Relaxed surfaces of Si6LiAl3 (Cmmm)

Miller indices refer to the conventional cell with roughly a = 4.0 Å, b = 44.5 Å, c = 3.9 Å. A slab's termination, or an adsorbate's site, needn't be the most stable one. Unless it was free, the lattice is the bulk crystal's, which may come from another functional.

A (010) slab (6 Al, 2 Li and 12 Si atoms), relaxed in r2SCAN with the first 11 atoms held:
20
Lattice="3.8537 0 0 0 3.9234 0 0 0 35.5187" pbc="T T F"
Si 1.927 0 11.338
Si 1.927 1.962 12.674
Si 0 1.962 14.036
Si 0 0 15.372
Si 1.927 0 16.734
Si 1.927 1.962 18.069
Si 0 1.962 19.425
Si 0 0 20.782
Si 1.927 0 22.377
Li 0 1.962 22.363
Al 1.927 1.962 24.233
Li 0 0 6.424
Si 1.927 1.962 7.181
Si 0 1.962 8.614
Si 0 0 9.979
Al 0 0 24.416
Al 1.927 0 26.382
Al 0 1.962 26.376
Al 1.927 1.962 28.423
Al 0 0 28.452
